Relaxed crystal structures

Be2GeB2O7 (Imm2), relaxed in r2SCAN:
{"group": "Imm2", "cell": {"a": 5.142, "b": 5.125, "c": 7.403}, "sites": [["Ge", "2a", 0, 0, 0], ["B", "4d", 0, 0.2475, 0.3959], ["Be", "4c", 0.2409, 0, 0.6384], ["O", "2a", 0, 0, 0.2766], ["O", "2a", 0, 0, 0.7595], ["O", "2b", 0, 0.5, 0.2748], ["O", "8e", 0.2656, 0.2526, 1.0057]]}

Be6Ge2SiO12 (P-1), relaxed in r2SCAN:
{"group": "P-1", "cell": {"a": 7.833, "b": 7.846, "c": 7.825, "alpha": 108.02, "beta": 107.98, "gamma": 108}, "sites": [["Si", "2i", 0.9448, 0.5393, 0.7663], ["Ge", "2i", 0.7678, 0.9436, 0.5351], ["Ge", "2i", 0.5374, 0.7685, 0.947], ["Be", "2i", 0.6138, 0.2096, 0.4328], ["Be", "2i", 0.4267, 0.6061, 0.2075], ["Be", "2i", 0.2022, 0.4326, 0.6086], ["Be", "2i", 0.276, 0.8684, 0.1034], ["Be", "2i", 0.1025, 0.2838, 0.8739], ["Be", "2i", 0.8732, 0.1071, 0.2762], ["O", "2i", 0.9564, 0.6629, 0.6315], ["O", "2i", 0.0804, 0.4182, 0.7477], ["O", "2i", 0.036, 0.7017, 0.0022], ["O", "2i", 0.7098, 0.3769, 0.6712], ["O", "2i", 0.6229, 0.9566, 0.6666], ["O", "2i", 0.6692, 0.6243, 0.9596], ["O", "2i", 0.7508, 0.0924, 0.4101], ["O", "2i", 0.4112, 0.7481, 0.0947], ["O", "2i", 0.019, 0.0456, 0.7143], ["O", "2i", 0.7112, 0.0198, 0.0425], ["O", "2i", 0.6647, 0.691, 0.3649], ["O", "2i", 0.364, 0.6643, 0.695]]}

Be6TiGe2O12 (P-1), relaxed in r2SCAN:
{"group": "P-1", "cell": {"a": 7.95, "b": 7.899, "c": 7.905, "alpha": 107.39, "beta": 108.03, "gamma": 108.25}, "sites": [["Ti", "2i", 0.9437, 0.5327, 0.7746], ["Ge", "2i", 0.768, 0.9454, 0.5389], ["Ge", "2i", 0.5394, 0.7687, 0.9438], ["Be", "2i", 0.6069, 0.2043, 0.4287], ["Be", "2i", 0.4338, 0.6125, 0.2094], ["Be", "2i", 0.2093, 0.4289, 0.6075], ["Be", "2i", 0.2812, 0.8709, 0.1083], ["Be", "2i", 0.1048, 0.275, 0.8661], ["Be", "2i", 0.8718, 0.106, 0.2799], ["O", "2i", 0.9545, 0.6692, 0.6262], ["O", "2i", 0.0957, 0.4086, 0.7445], ["O", "2i", 0.0513, 0.7113, 0.0353], ["O", "2i", 0.6863, 0.3557, 0.6595], ["O", "2i", 0.625, 0.957, 0.6698], ["O", "2i", 0.6715, 0.6257, 0.9537], ["O", "2i", 0.7476, 0.0913, 0.411], ["O", "2i", 0.4134, 0.7479, 0.0898], ["O", "2i", 0.0185, 0.0414, 0.7096], ["O", "2i", 0.7128, 0.0201, 0.0435], ["O", "2i", 0.6639, 0.6962, 0.3677], ["O", "2i", 0.3671, 0.6642, 0.6945]]}

Be2GeO4 (Pc), relaxed in r2SCAN:
{"group": "Pn", "cell": {"a": 5.759, "b": 4.9, "c": 4.63, "beta": 90.02}, "sites": [["Ge", "2a", 0, 0.8339, 0], ["Be", "2a", 0.2476, 0.325, -0.0009], ["Be", "2a", 0.4978, 0.8239, 0.0019], ["O", "2a", 0.2566, 0.6475, 0.923], ["O", "2a", 0.7379, 0.7114, 0.8505], ["O", "2a", 0.0287, 0.1647, 0.8524], ["O", "2a", 0.4668, 0.1428, 0.8787]]}

Be2GeO4 (Pmn21), relaxed in r2SCAN:
{"group": "Pmn2_1", "cell": {"a": 5.667, "b": 4.988, "c": 4.631}, "sites": [["Ge", "2a", 0, 0.8343, 0], ["Be", "4b", 0.2513, 0.3475, 0.003], ["O", "4b", 0.234, 0.6442, 0.8554], ["O", "2a", 0, 0.1767, 0.9203], ["O", "2a", 0.5, 0.2154, 0.8788]]}

Be2GeO4 (Cmc21), relaxed in r2SCAN:
{"group": "Cmc2_1", "cell": {"a": 5.591, "b": 9.919, "c": 4.599}, "sites": [["Ge", "4a", 0, 0.3326, 0], ["Be", "8b", 0.2445, 0.0773, 0.0017], ["O", "4a", 0, 0.3498, 0.383], ["O", "4a", 0, 0.8398, 0.4091], ["O", "8b", 0.2573, 0.074, 0.3565]]}
